Relaxed structures: amorphous SiO2/HfO2 with an oxide layer of 75% Ra and 25% Ce

Each slab has the added oxide between SiO2 below and HfO2 above. Learned potentials melted, quenched and relaxed it. DFT then relaxed only its middle, for up to 12 steps.

A slab (Ce2Hf24O106Ra6Si24), relaxed in r2SCAN:
162
Lattice="10.5 0 0 0 10.5 0 0 0 30" pbc="T T F"
O 5.556 5.339 5.365
O 2.915 6.08 5.392
O 3.831 10.454 5.404
O 4.749 7.971 5.486
O 6.627 9.704 5.508
O 1.243 9.675 5.639
O 7.293 3.114 5.917
Si 4.431 6.442 5.87
O 9.223 9.119 5.907
Si 5.069 9.499 5.944
O 1.045 4.351 6.026
O 0.517 7.113 6.024
Si 2.395 0.167 6.202
O 1.891 1.73 6.257
O 9.864 2.401 6.329
Si 1.555 5.878 6.281
Si 6.113 4.17 6.363
Si 0.204 8.68 6.416
Si 7.862 9.688 6.585
Si 0.844 2.901 6.762
O 4.822 3.277 6.836
Si 8.362 2.306 6.894
O 8.015 0.734 7.074
O 4.457 6.346 7.484
O 5.171 9.845 7.543
O 6.718 4.893 7.702
O 2.683 10.059 7.689
O 7.599 8.615 7.8
O 1.917 5.953 7.862
O 0.293 8.938 8.023
Si 4.509 2.993 8.415
O 8.348 3.036 8.365
O 0.941 3.118 8.375
Si 3.371 5.82 8.547
Si 4.021 10.445 8.525
O 3.85 1.557 8.614
Si 7.117 3.914 8.946
O 3.652 4.265 8.965
O 5.874 2.95 9.33
O 0.677 0.723 9.542
Si 7.644 9.046 9.451
Si 0.24 9.638 9.468
O 3.348 6.976 9.666
Si 0.805 2.337 9.803
O 9.196 9.409 9.912
O 3.842 9.612 9.937
O 6.754 10.316 9.943
O 7.815 4.582 10.217
O 7.159 7.694 10.272
O 1.346 8.817 10.318
Si 2.882 8.33 10.438
O 9.912 2.74 10.514
O 1.997 2.835 10.775
Si 8.84 3.743 11.185
Ce 6.285 1.321 11.618
O 3.375 5.044 11.794
Si 6.859 7.344 11.83
O 4.358 2.487 11.883
O 9.826 4.808 11.941
Si 3.015 3.429 11.961
O 3.015 7.83 11.972
O 7.943 2.804 12.13
O 5.343 6.914 12.137
O 7.691 6.098 12.476
Si 3.787 6.469 12.536
O 9.818 7.547 12.588
O 7.38 8.649 12.702
Si 9.274 6.037 12.839
O 2.314 3.141 13.383
Si 8.918 8.731 13.371
O 9.612 10.131 13.393
O 6.033 0.909 13.454
Ra 10.295 2.122 13.788
O 3.576 6.415 14.105
O 9.581 5.622 14.378
Ce 3.864 1.503 14.493
O 8.742 8.074 14.88
O 4.109 10.133 15.237
O 1.796 1.08 15.288
Ra 5.546 7.83 15.314
Si 8.87 6.562 15.596
Ra 1.296 8.749 15.679
O 4.401 2.921 15.816
O 7.427 5.989 15.888
Ra 2.182 4.993 16.085
O 10.384 3.043 16.592
Ra 7.045 3.437 16.567
O 9.974 6.674 16.748
O 10.384 10.493 16.984
Hf 1.038 1.586 17.053
O 3.57 7.247 17.117
Ra 4.395 10.205 17.977
O 2.753 1.919 18.277
O 5.714 1.855 18.536
O 5.784 8.095 18.539
O 8.395 1.571 18.564
O 3.129 4.846 18.607
O 5.652 4.854 18.579
O 8.399 4.906 18.594
O 0.541 8.428 18.644
O 8.481 8.476 18.593
O 0.438 4.959 18.724
Hf 4.421 6.569 18.794
Hf 9.621 6.72 18.888
Hf 9.596 10.175 18.917
O 0.327 1.523 18.988
Hf 4.301 3.234 19.075
Hf 9.566 3.271 19.117
O 2.76 10.176 19.989
O 2.885 6.909 20.082
Hf 6.966 8.479 20.14
Hf 6.947 1.439 20.16
Hf 1.75 5.002 20.207
Hf 6.997 5.003 20.213
Hf 1.831 1.447 20.285
Hf 1.655 8.514 20.282
O 8.118 10.244 20.329
O 8.138 6.714 20.351
O 8.109 3.232 20.503
O 2.909 3.175 20.55
O 0.355 6.708 20.645
O 5.666 10.236 20.588
O 0.37 3.318 20.701
O 5.565 3.26 20.687
O 5.589 6.625 20.653
O 0.292 10.159 20.677
O 1.492 1.469 22.327
O 6.742 1.469 22.325
O 1.493 4.969 22.329
O 6.743 4.971 22.327
O 1.496 8.464 22.331
O 6.744 8.467 22.328
O 4.215 1.477 22.521
O 9.465 1.468 22.519
O 4.214 4.98 22.523
O 9.466 4.972 22.523
O 4.215 8.474 22.522
O 9.467 8.469 22.522
Hf 0.081 3.22 22.809
Hf 5.33 3.228 22.809
Hf 0.085 6.721 22.814
Hf 5.333 6.726 22.811
Hf 0.081 10.22 22.809
Hf 5.331 10.225 22.808
Hf 2.745 1.475 23.911
Hf 7.993 1.468 23.909
Hf 2.745 4.976 23.915
Hf 7.996 4.97 23.912
Hf 2.748 8.473 23.916
Hf 7.996 8.469 23.912
O 1.449 3.226 24.285
O 3.892 3.227 24.335
O 6.699 3.224 24.283
O 9.14 3.217 24.332
O 1.454 6.72 24.29
O 3.897 6.728 24.342
O 6.703 6.721 24.285
O 9.145 6.721 24.34
O 1.45 10.225 24.284
O 3.891 10.227 24.333
O 6.698 10.223 24.283
O 9.14 10.219 24.334

A slab (Ce2Hf24O106Ra6Si24), relaxed in r2SCAN:
162
Lattice="10.5 0 0 0 10.5 0 0 0 30" pbc="T T F"
O 7.792 6.409 5.314
O 9.318 0.576 5.428
O 5.131 6.697 5.422
O 4.4 3.028 5.505
O 6.5 4.325 5.467
O 0.735 9.336 5.452
O 9.634 3.344 5.598
O 1.735 3.892 5.689
O 2.828 7.731 5.711
O 7.236 1.981 5.753
O 10.344 5.91 5.805
Si 6.416 5.857 5.889
Si 8.843 1.992 6.088
Si 5.953 2.95 6.069
O 9.013 8.357 6.068
Si 0.259 4.372 6.209
Si 9.833 9.723 6.164
Si 9.035 6.769 6.27
Si 2.049 9.017 6.309
Si 3.193 3.701 6.418
O 2.794 10.474 6.417
Si 3.943 6.858 6.525
O 3.531 5.275 6.899
O 3.059 2.506 7.54
O 6.294 5.914 7.518
O 9.304 1.963 7.657
O 5.747 2.725 7.658
Si 2.815 0.906 7.769
O 0.318 4.396 7.836
O 8.743 6.346 7.842
O 4.352 7.884 7.761
O 1.593 8.544 7.792
O 9.842 10.011 7.764
Si 10.226 0.905 8.491
O 1.346 0.961 8.46
Si 7.461 5.685 8.62
O 3.918 0.04 8.655
O 7.516 4.09 8.937
O 1.722 6.296 9.017
Si 4.35 8.968 8.999
Si 6.317 2.984 9.176
Si 0.554 5.192 9.223
Si 1.748 7.888 9.244
O 5.779 8.871 9.718
O 7.143 1.775 9.943
O 6.912 6.416 9.937
O 9.846 6.008 10.005
O 3.147 8.327 9.954
O 9.936 1.062 10.066
O 5.041 3.217 10.133
O 8.383 8.417 10.216
O 1.066 4.101 10.277
O 0.552 8.32 10.257
Si 9.666 7.528 10.616
Si 6.827 7.921 10.585
O 3.186 0.178 11.155
Si 7.053 1.557 11.548
Si 9.988 1.371 11.639
Ce 3.943 1.975 11.657
Si 0.968 3.932 11.886
O 5.832 0.637 12.001
O 10.125 2.961 12.052
O 6.485 7.848 12.114
O 8.485 0.965 12.183
O 9.561 7.343 12.22
O 0.7 0.669 12.415
O 6.872 2.93 12.389
O 2.363 3.349 12.354
O 0.67 5.313 12.716
Ce 2.929 9.267 12.763
Si 9.849 6.133 13.25
O 3.117 1.018 13.537
O 8.716 5.033 13.529
O 4.271 8.449 13.806
Si 1.511 0.927 13.886
Hf 8.054 3.206 13.981
Ra 5.312 5.86 13.983
Ra 6.991 9.601 14.124
O 1.479 9.899 14.45
O 10.14 6.87 14.659
O 0.819 2.03 14.752
O 6.748 3.761 15.247
O 8.508 1.914 15.352
O 3.251 5.207 15.452
O 7.515 6.878 15.624
Ra 0.671 4.414 15.947
Si 9.067 7.344 15.856
O 9.119 8.898 16.044
O 6.242 0.464 16.249
Ra 0.063 0.4 16.71
Hf 6.881 2.19 16.749
O 5.506 6.006 17.063
O 9.44 6.355 17.081
Hf 3.839 4.871 17.224
O 5.229 3.204 17.341
Hf 7.379 5.602 17.381
O 2.39 3.338 17.482
O 8.386 3.803 17.702
Ra 5.651 8.881 17.914
O 2.881 6.256 18.343
O 6.951 1.642 18.788
O 7.447 6.956 18.898
O 0.077 1.913 18.996
O 3.598 1.397 19.305
O 0.489 4.455 19.333
Hf 5.115 2.824 19.385
Hf 1.952 3.115 19.388
O 6.395 4.484 19.395
Hf 9.234 3.554 19.544
Ra 10.43 7.284 19.52
O 3.639 8.606 19.586
O 3.667 4.206 19.799
Hf 3.474 6.683 20.206
O 1.478 9.944 20.19
O 8.868 10.055 20.259
O 5.563 10.069 20.403
Hf 6.961 5.898 20.538
Hf 0.051 0.67 20.635
Hf 7.169 0.656 20.606
O 8.818 5.203 20.57
Hf 3.484 10.361 20.577
O 8.829 2.144 21.03
O 5.345 7.004 21.029
O 1.691 2.002 21.113
O 5.685 2.139 21.132
O 1.89 7.169 21.124
O 0.109 0.754 22.72
O 3.606 0.755 22.72
O 7.107 0.756 22.722
O 0.109 6.005 22.712
O 3.609 6.006 22.712
O 7.11 6.006 22.714
O 0.109 3.281 22.91
O 3.606 3.281 22.907
O 7.107 3.282 22.91
O 0.108 8.533 22.91
O 3.614 8.534 22.909
O 7.112 8.535 22.906
Hf 1.857 2.164 23.202
Hf 5.356 2.167 23.199
Hf 8.857 2.166 23.201
Hf 1.861 7.418 23.192
Hf 5.362 7.418 23.193
Hf 8.859 7.417 23.195
Hf 0.11 4.753 24.297
Hf 3.608 4.754 24.295
Hf 7.109 4.754 24.297
Hf 0.109 10.001 24.304
Hf 3.611 10.001 24.303
Hf 7.111 10.002 24.303
O 1.857 0.794 24.678
O 5.354 0.798 24.676
O 8.861 0.796 24.676
O 1.859 3.604 24.727
O 5.356 3.608 24.721
O 8.858 3.606 24.724
O 1.857 6.046 24.665
O 5.359 6.049 24.667
O 8.861 6.047 24.669
O 1.862 8.852 24.723
O 5.364 8.855 24.725
O 8.857 8.853 24.728

A slab (Ce2Hf24O106Ra6Si24), relaxed in r2SCAN:
162
Lattice="10.5 0 0 0 10.5 0 0 0 30" pbc="T T F"
O 3.676 7.601 5.334
O 5.307 5.463 5.549
O 3.082 10.198 5.467
O 2.122 2.226 5.63
O 2.661 4.949 5.624
O 0.123 4.007 5.825
O 5.762 9.239 5.84
Si 3.829 6.07 5.931
Si 4.127 9.036 6.013
O 0.396 0.261 6.058
O 7.866 4.524 6.082
O 7.292 7.121 6.074
O 8.358 9.813 6.137
Si 1.979 0.696 6.206
O 8.884 2.026 6.183
Si 1.704 3.715 6.187
Si 6.698 5.622 6.43
Si 9.169 3.607 6.508
Si 7.172 8.71 6.506
Si 9.377 0.523 6.636
O 3.804 6.419 7.514
O 4.008 9.13 7.629
O 2.336 0.606 7.801
O 1.901 3.538 7.789
O 6.119 5.39 7.981
O 9.402 3.874 8.093
O 7.287 8.563 8.14
O 9.405 0.626 8.263
O 8.967 6.445 8.377
Si 3.455 10.267 8.625
Si 4.685 5.792 8.705
Si 9.754 5.168 8.998
O 0.86 5.498 9.05
O 4.608 0.813 9.147
Si 8.414 7.812 9.051
Si 2.011 4.334 9.184
O 9.73 8.775 9.219
O 3.567 4.775 9.344
Si 9.414 10.315 9.666
O 2.696 9.494 9.837
O 5.017 6.731 9.982
O 1.499 3.403 10.403
O 7.959 10.216 10.415
O 9.301 5.139 10.513
O 7.878 7.578 10.556
O 7.142 3.612 10.733
O 10.422 0.395 10.779
Si 4.704 1.175 10.757
O 4.458 2.804 10.78
O 5.807 8.903 11.206
Si 7.432 8.962 11.34
Si 5.008 7.503 11.403
Si 8.503 4.132 11.452
Si 2.856 9.47 11.45
Si 5.867 3.05 11.551
O 3.748 0.306 11.707
O 6.116 1.401 11.66
O 9.579 2.966 11.735
Si 0.738 3.299 11.84
O 3.53 8.041 11.864
Si 0.432 0.441 12.346
O 1.515 9.655 12.348
O 1.261 1.866 12.49
O 7.997 5.148 12.622
O 5.678 6.584 12.581
O 5.613 3.974 12.844
O 0.838 4.547 12.809
O 7.938 8.981 12.829
Si 6.48 5.314 13.252
Ra 10.046 7.003 13.535
O 9.953 0.321 13.596
Ce 7.357 0.57 13.983
O 5.553 10.461 14.172
O 7.754 2.765 14.312
O 6.714 5.425 14.807
Ra 0.024 3.158 15.06
Ra 3.785 1.864 15.691
O 0.265 5.87 15.788
Hf 6.962 3.632 15.971
O 8.552 7.421 15.967
Ra 5.725 7.827 15.954
O 7.673 10.127 16.035
O 6.357 1.76 16.229
O 2.103 3.974 16.512
Ra 10.312 9.721 16.519
O 5.18 4.252 16.626
O 3.091 7.364 16.733
O 1.4 1.435 16.908
Si 6.639 0.381 17.06
O 8.586 3.774 17.081
Hf 1.835 5.936 17.12
O 5.207 10.196 17.251
Ce 9.06 6.119 17.362
O 0.412 7.442 18.073
Hf 1.683 2.877 18.217
O 6.785 5.98 18.322
O 7.5 0.748 18.399
O 0.406 4.724 18.416
O 3.713 2.587 18.515
Hf 5.217 4.601 18.588
O 3.079 5.125 18.648
O 6.58 3.26 18.848
O 7.029 8.629 18.805
O 10.222 9.865 19.048
O 10.384 2.271 19.145
Ra 3.578 9.137 19.126
Hf 8.348 2.535 19.235
O 9.072 6.415 19.874
O 2.067 1.235 20.038
O 4.91 6.41 20.008
Hf 10.427 8.052 19.98
Hf 6.87 7.182 20.06
O 5.319 0.796 20.247
Hf 7.044 10.211 20.245
Hf 3.869 2.031 20.412
Hf 10.448 4.881 20.363
Hf 0.187 0.608 20.463
O 1.341 6.54 20.513
O 8.592 1.084 20.639
Hf 3.138 5.599 20.564
O 4.65 3.878 20.717
O 8.8 3.809 20.779
O 1.765 3.91 20.828
O 5.626 8.753 20.875
O 8.574 8.761 20.889
O 1.36 9.207 20.87
O 3.43 5.102 22.495
O 6.933 5.105 22.497
O 10.422 5.103 22.499
O 3.428 10.35 22.491
O 6.929 10.353 22.485
O 10.419 10.352 22.487
O 3.433 2.573 22.684
O 6.93 2.576 22.689
O 10.428 2.576 22.687
O 3.432 7.823 22.687
O 6.934 7.822 22.69
O 10.431 7.822 22.687
Hf 1.681 3.69 22.976
Hf 5.182 3.689 22.978
Hf 8.679 3.693 22.981
Hf 1.68 8.938 22.972
Hf 5.184 8.937 22.971
Hf 8.681 8.939 22.971
Hf 3.431 1.1 24.074
Hf 6.929 1.099 24.074
Hf 10.427 1.102 24.073
Hf 3.432 6.353 24.079
Hf 6.933 6.352 24.083
Hf 10.43 6.353 24.083
O 1.673 10.305 24.444
O 5.183 10.303 24.444
O 8.676 10.306 24.445
O 1.682 2.246 24.496
O 5.178 2.245 24.503
O 8.679 2.248 24.503
O 1.682 5.056 24.451
O 5.181 5.055 24.453
O 8.678 5.056 24.461
O 1.681 7.498 24.501
O 5.182 7.497 24.501
O 8.684 7.501 24.505

A slab (Ce2Hf24O106Ra6Si24), relaxed in r2SCAN:
162
Lattice="10.5 0 0 0 10.5 0 0 0 30" pbc="T T F"
O 2.317 4.683 5.203
O 4.77 3.497 5.397
O 10.159 4.002 5.366
O 4.715 6.122 5.474
O 7.372 3.883 5.756
Si 3.841 4.795 5.796
O 1.594 2.268 5.977
Si 1.159 3.825 5.992
O 6.919 7.622 6.008
O 6.469 1.469 6.229
O 2.811 0.039 6.35
Si 6.066 3.047 6.28
Si 8.874 3.632 6.317
O 8.157 9.908 6.35
Si 5.41 7.195 6.484
O 8.982 2.022 6.611
O 4.389 8.449 6.552
O 9.612 7.793 6.764
Si 7.846 0.887 6.907
Si 8.081 8.376 6.891
Si 2.26 1.358 7.126
Si 3.17 9.232 7.243
O 3.602 4.779 7.395
O 1.856 8.238 7.41
O 1.033 4.197 7.579
O 8.996 4.578 7.64
O 3.384 2.216 7.938
O 5.712 3.369 7.852
Si 0.318 7.854 7.885
O 5.585 6.609 7.999
O 1.217 0.791 8.229
Si 4.162 3.597 8.337
O 7.768 0.681 8.492
Si 10.361 4.846 8.493
O 7.567 8.204 8.451
O 3.718 9.927 8.619
O 0.245 6.421 8.659
O 10.392 9.069 8.861
Si 6.415 7.382 9.17
Si 0.431 0.027 9.452
O 9.767 1.064 9.946
O 4.247 3.908 9.88
O 5.535 8.499 9.907
Si 8.158 1.1 9.995
O 10.322 4.155 9.951
Si 4.191 9.413 10.107
O 6.865 6.292 10.295
O 7.355 2.462 10.398
O 1.836 5.496 10.925
O 3.293 8.303 10.879
O 1.192 10.217 10.859
O 4.513 0.263 10.954
O 7.564 0.069 11.087
Ce 5.366 2.297 11.112
Si 0.972 4.165 11.09
O 1.889 2.776 11.174
Ce 3.801 6.192 11.309
Si 7.114 6.724 11.874
O 7.886 8.122 11.859
O 4.484 4.118 12.247
Si 8.014 9.665 12.391
O 5.628 6.859 12.538
Si 0.709 10.113 12.455
O 9.618 9.817 12.562
O 0.432 3.902 12.655
Si 1.433 2.57 12.758
O 7.837 5.693 12.888
O 0.797 1.158 13.07
O 5.204 2.076 13.417
O 3.06 6.358 13.351
O 1.542 9.129 13.361
Si 4.2 3.324 13.635
O 7.139 10.027 13.657
O 2.659 2.829 13.787
Ra 4.291 9.526 13.812
Hf 6.76 5.955 14.633
Ra 0.221 6.799 14.619
O 4.444 4.489 14.742
Si 3.756 6.025 14.761
O 5.037 6.925 15.151
O 8.014 6.962 15.679
Ra 7.26 1.45 15.78
O 6.988 4.527 15.91
O 2.674 6.096 15.924
O 3.475 9.275 16.315
O 4.78 1.551 16.517
O 9.941 5.061 16.635
O 9.755 2.355 16.657
O 0.85 7.941 17.145
Hf 2.703 7.671 17.331
Ra 0.282 0.036 17.373
Hf 8.096 5.767 17.365
Si 10.078 3.675 17.489
Ra 4.455 4.113 17.528
Hf 4.255 0.082 17.671
O 6.16 9.906 17.916
O 0.924 3.669 18.407
O 6.372 5.844 18.414
O 2.508 0.775 18.506
O 8.777 3.979 18.543
O 3.048 6.27 18.791
O 8.554 6.966 18.892
O 3.321 8.802 18.918
O 8.47 0.088 19.122
O 6.337 3.1 19.724
O 3.497 3.287 19.768
Hf 6.553 10.004 19.828
O 4.737 0.373 19.951
O 0.601 9.922 20.04
Hf 6.985 6.701 20.134
O 5.512 8.109 20.141
Hf 1.552 3.269 20.268
Ra 0.201 7.089 20.272
Hf 2.717 10.337 20.294
O 10.085 2.241 20.417
Hf 8.226 3.234 20.381
Hf 3.794 7.134 20.393
Hf 9.499 0.296 20.745
O 5.09 5.521 20.808
Hf 4.933 3.597 20.974
O 7.775 8.669 21.023
O 1.888 5.019 21.133
O 7.795 5.059 21.116
O 7.623 1.397 21.174
O 2.167 1.571 21.199
O 2.462 8.443 21.198
O 3.695 3.324 22.765
O 8.946 3.321 22.768
O 3.691 6.832 22.763
O 8.943 6.821 22.767
O 3.697 10.323 22.761
O 8.948 10.316 22.769
O 1.17 3.324 22.957
O 6.422 3.323 22.962
O 1.166 6.825 22.957
O 6.417 6.823 22.959
O 1.171 10.323 22.956
O 6.423 10.322 22.962
Hf 2.288 1.574 23.246
Hf 2.284 5.076 23.247
Hf 2.287 8.574 23.245
Hf 7.537 1.572 23.255
Hf 7.534 5.074 23.253
Hf 7.536 8.572 23.252
Hf 4.95 3.322 24.349
Hf 10.202 3.321 24.35
Hf 4.947 6.824 24.347
Hf 10.2 6.822 24.349
Hf 4.95 10.321 24.346
Hf 10.205 10.32 24.348
O 3.659 1.575 24.718
O 8.911 1.574 24.724
O 3.655 5.078 24.718
O 8.909 5.074 24.723
O 3.658 8.579 24.719
O 8.909 8.572 24.725
O 0.851 1.571 24.77
O 6.099 1.572 24.775
O 0.849 5.073 24.772
O 6.096 5.073 24.775
O 0.851 8.573 24.772
O 6.098 8.57 24.775

A slab (Ce2Hf24O106Ra6Si24), relaxed in r2SCAN:
162
Lattice="10.5 0 0 0 10.5 0 0 0 30" pbc="T T F"
O 1.498 8.148 5.159
O 4.139 8.991 5.288
O 9.318 9.075 5.261
O 6.758 9.815 5.528
O 3.448 6.298 5.579
Si 2.994 7.885 5.762
Si 0.307 8.926 5.95
O 0.81 10.486 6.053
Si 5.265 9.789 6.215
Si 8.231 9.89 6.187
O 5.073 0.924 6.389
O 8.931 0.849 6.578
O 4.364 3.748 6.619
O 0.397 2.699 6.831
Si 3.603 5.219 6.839
Si 0.012 1.104 6.941
Si 4.455 2.186 7.226
O 2.082 4.79 7.27
O 2.952 1.601 7.424
O 2.825 8.132 7.369
O 10.45 8.149 7.368
O 5.263 8.869 7.592
O 8.076 9.159 7.62
Si 1.056 3.74 7.94
O 4.382 6.175 7.947
O 8.307 6.559 8.039
Si 4.171 7.804 8.228
Si 9.045 8.014 8.198
O 0.596 0.721 8.439
O 5.297 2.321 8.625
O 6.665 4.502 8.74
O 10.365 4.466 8.746
Si 2.056 1.378 8.758
O 7.883 2.097 9.123
O 1.795 2.919 9.176
Si 6.543 3.027 9.346
Si 7.431 5.861 9.28
O 2.844 0.381 9.747
O 3.745 8.32 9.748
O 9.26 8.214 9.799
O 6.478 6.829 10.075
O 9.733 0.264 10.29
Si 9.934 4.391 10.319
O 1.148 8.929 10.264
Si 8.798 1.548 10.362
O 8.525 5.207 10.367
Si 2.673 9.398 10.389
Si 10.124 9.262 10.662
O 9.683 2.839 10.797
O 6.245 3.073 10.973
O 7.718 0.977 11.433
O 0.342 5.131 11.412
O 2.968 9.539 11.979
Si 6.657 1.977 12.098
O 2.571 6.391 12.234
Ra 4.936 7.12 12.2
O 9.81 9.026 12.241
O 5.397 1.198 12.692
Si 1.424 5.424 12.701
O 1.805 1.339 12.773
Ra 8.687 6.457 12.913
O 2.027 3.925 13.045
Si 2.368 10.399 13.241
O 7.584 2.663 13.287
O 5.919 9.154 13.676
Si 1.429 2.622 13.758
O 10.263 2.786 13.835
Si 9.969 9.521 13.82
Si 5.321 0.084 13.943
O 0.501 5.93 13.926
O 9.188 0.459 14.023
O 1.111 9.694 14.027
Si 8.862 2.051 14.161
O 3.659 10.458 14.219
O 6.542 5.374 14.31
O 9.385 8.399 14.769
O 5.869 0.96 15.203
O 1.989 2.342 15.223
Ce 6.173 3.8 15.42
O 8.34 2.418 15.661
Ra 0.603 7.113 16.456
Ra 3.562 0.754 16.845
O 5.615 5.046 16.95
Ra 0.15 1.798 17.006
Ra 6.895 7.343 16.992
Ce 7.122 0.943 17.197
O 5.605 2.583 17.33
O 9.09 5.413 17.434
O 8.877 10.19 17.537
O 5.849 9.843 17.625
O 1.771 9.44 17.665
Hf 5.499 4.048 18.821
O 7.739 2.992 18.857
O 3.429 2.772 19.012
O 4.663 7.832 19.043
O 0.321 3.272 19.198
Hf 9.029 4.604 19.171
O 0.706 5.766 19.19
O 3.883 5.282 19.302
O 7.045 5.475 19.318
O 0.268 0.589 19.368
O 3.764 0.036 19.496
O 7.221 0.485 19.467
Hf 9.01 9.862 19.51
O 7.587 8.368 19.613
Hf 1.815 9.654 19.583
Hf 2.131 4.257 19.704
Hf 5.597 9.505 19.736
O 10.444 8.508 19.863
O 5.56 2.898 20.556
Hf 4.014 6.865 20.694
O 2.294 8.028 20.675
Hf 3.782 1.651 20.794
Hf 7.353 1.974 20.845
Hf 0.552 6.868 20.821
Hf 0.246 1.941 20.907
Hf 7.122 6.804 20.875
O 9.101 5.982 21.031
O 9.043 3.073 21.102
O 2.06 2.939 21.189
O 2.002 0.438 21.303
O 9.054 0.445 21.294
O 5.525 0.463 21.338
O 2.152 5.587 21.32
O 5.591 8.176 21.296
O 5.55 5.618 21.378
O 0.328 1.586 22.969
O 3.813 1.578 22.963
O 7.333 1.58 22.968
O 0.329 6.835 22.963
O 3.829 6.831 22.967
O 7.311 6.834 22.968
O 3.822 4.302 23.15
O 0.323 4.312 23.166
O 7.317 4.308 23.156
O 0.328 9.558 23.156
O 3.826 9.554 23.158
O 7.329 9.558 23.166
Hf 2.076 0.176 23.449
Hf 5.576 0.169 23.447
Hf 2.076 5.425 23.447
Hf 9.07 5.423 23.449
Hf 9.079 0.177 23.455
Hf 5.568 5.427 23.451
Hf 3.82 2.838 24.544
Hf 7.32 2.841 24.547
Hf 0.328 8.091 24.546
Hf 0.324 2.839 24.552
Hf 3.825 8.088 24.55
Hf 7.324 8.087 24.552
O 2.072 1.547 24.924
O 5.57 1.547 24.911
O 9.078 1.549 24.926
O 2.077 6.798 24.918
O 5.57 6.796 24.929
O 9.073 6.798 24.915
O 2.077 3.99 24.975
O 5.567 3.988 24.975
O 9.066 3.988 24.974
O 2.075 9.24 24.976
O 5.574 9.238 24.978
O 9.08 9.238 24.978

A slab (Ce2Hf24O106Ra6Si24), relaxed in r2SCAN:
162
Lattice="10.5 0 0 0 10.5 0 0 0 30" pbc="T T F"
O 9.98 6.447 5.173
O 8.835 9.25 5.194
O 1.002 4.284 5.52
O 8.344 1.584 5.601
Si 9.176 7.733 5.812
O 3.7 4.014 5.937
O 8.813 4.104 5.915
O 4.013 0.08 5.975
O 2.123 1.965 6.04
Si 10.143 5.045 6.014
O 7.734 7.048 6.004
O 5.351 8.254 5.968
Si 8.335 0.041 6.123
O 6.27 3.27 6.185
Si 2.203 3.553 6.345
Si 7.845 2.907 6.436
O 1.362 9.98 6.399
O 6.756 10.362 6.462
Si 2.582 0.539 6.628
O 5.545 5.747 6.555
Si 5.262 9.753 6.591
Si 6.294 7.138 6.685
Si 5.084 4.227 6.753
O 10.095 8.07 7.109
O 9.394 0.018 7.378
Si 0.196 9.522 7.464
O 10.331 5.324 7.616
O 1.98 3.914 7.933
O 7.871 2.614 8.051
O 2.798 0.661 8.227
O 6.611 7.559 8.232
O 4.989 9.603 8.178
O 4.756 4.007 8.323
Si 0.583 4.335 8.663
O 10.26 2.956 8.836
O 3.791 7.091 8.773
Si 5.155 8.098 8.884
O 0.914 9.46 8.913
Si 8.754 2.6 9.393
Si 1.999 0.027 9.473
O 1.256 5.64 9.612
Si 4.496 3.789 9.903
Si 2.764 6.299 9.918
O 8.618 1.187 10.145
O 3.941 2.302 10.334
O 8.428 3.812 10.413
O 3.464 4.927 10.386
O 1.583 1.208 10.517
O 5.308 8.33 10.456
O 3.235 10.063 10.585
O 5.786 4.06 10.812
O 2.845 7.506 11.088
Si 3.075 1.317 11.268
Si 3.993 8.661 11.332
Si 8.329 0.746 11.717
O 6.798 0.177 11.825
Si 8.477 3.805 12.042
O 9.421 10.259 12.305
Si 5.659 4.53 12.393
O 8.454 2.226 12.505
O 9.837 4.495 12.503
O 4.791 5.844 12.682
O 4.556 9.296 12.677
O 3.095 1.311 12.814
O 7.245 4.538 12.801
Si 6.032 10.024 13.137
O 4.794 3.451 13.245
O 1.497 5.528 13.394
Si 10.443 5.304 13.846
Ra 0.539 1.558 13.922
Hf 3.292 4.924 13.876
O 6.905 8.906 13.868
O 5.687 0.731 14.139
O 9.728 6.712 14.107
Ce 9.179 8.882 14.262
Hf 4.166 1.938 14.844
O 2.562 3.263 14.842
O 10.254 4.201 15.031
O 8.809 0.44 15.062
O 0.509 9.584 15.388
O 3.707 5.879 15.458
Ra 7.804 2.934 15.591
O 5.099 3.256 16.052
O 3.796 0.672 16.216
O 8.65 8.739 16.371
Ra 6.165 9.528 16.534
O 0.298 1.795 16.688
O 7.029 5.238 16.693
Hf 5.123 5.257 16.8
Ra 2.304 8.03 16.786
Hf 9.798 10.442 16.885
Ce 1.127 3.761 16.978
O 0.991 5.704 17.185
O 5.084 7.237 17.294
O 8.264 1.063 17.737
Ra 8.915 6.644 17.91
Ra 4.906 1.937 18.542
O 4.26 5.068 18.632
O 10.386 9.3 18.557
O 2.438 3.064 18.913
O 10.146 3.707 18.959
O 7.182 3.307 19.15
O 6.809 8.235 19.127
O 3.53 8.405 19.16
Hf 5.096 7.215 19.323
Hf 8.815 2.108 19.389
O 0.296 1.24 19.842
Si 1.732 1.998 19.954
O 2.82 0.84 20.093
O 5.398 0.074 20.179
O 8.45 0.389 20.437
O 8.619 5.622 20.481
Hf 10.31 9.667 20.539
Hf 3.466 4.534 20.556
O 1.7 5.518 20.558
Hf 10.366 4.675 20.743
O 5.315 5.732 20.733
Hf 6.982 9.497 20.706
Hf 3.556 9.616 20.732
Hf 6.934 4.445 20.765
O 5.07 3.234 21.119
O 1.614 8.886 21.127
O 1.661 3.036 21.214
O 8.751 3.153 21.23
O 5.179 8.315 21.236
O 8.818 8.458 21.164
O 3.431 4.357 22.828
O 6.935 4.361 22.83
O 10.432 4.358 22.825
O 3.446 9.611 22.835
O 6.941 9.612 22.84
O 10.437 9.607 22.837
O 3.437 1.835 23.025
O 6.938 1.838 23.032
O 10.437 1.834 23.019
O 3.437 7.087 23.023
O 6.937 7.088 23.03
O 10.437 7.087 23.023
Hf 1.686 2.952 23.309
Hf 5.186 2.953 23.316
Hf 8.688 2.953 23.313
Hf 1.688 8.203 23.318
Hf 5.189 8.204 23.322
Hf 8.689 8.207 23.323
Hf 3.438 0.369 24.417
Hf 6.939 0.37 24.421
Hf 10.439 0.371 24.415
Hf 3.433 5.617 24.409
Hf 6.936 5.618 24.414
Hf 10.435 5.616 24.408
O 1.685 1.52 24.841
O 5.185 1.52 24.846
O 8.692 1.521 24.843
O 1.684 4.327 24.778
O 5.184 4.327 24.783
O 8.686 4.329 24.782
O 1.686 6.767 24.839
O 5.183 6.767 24.845
O 8.688 6.768 24.843
O 1.691 9.578 24.787
O 5.189 9.58 24.792
O 8.689 9.579 24.795
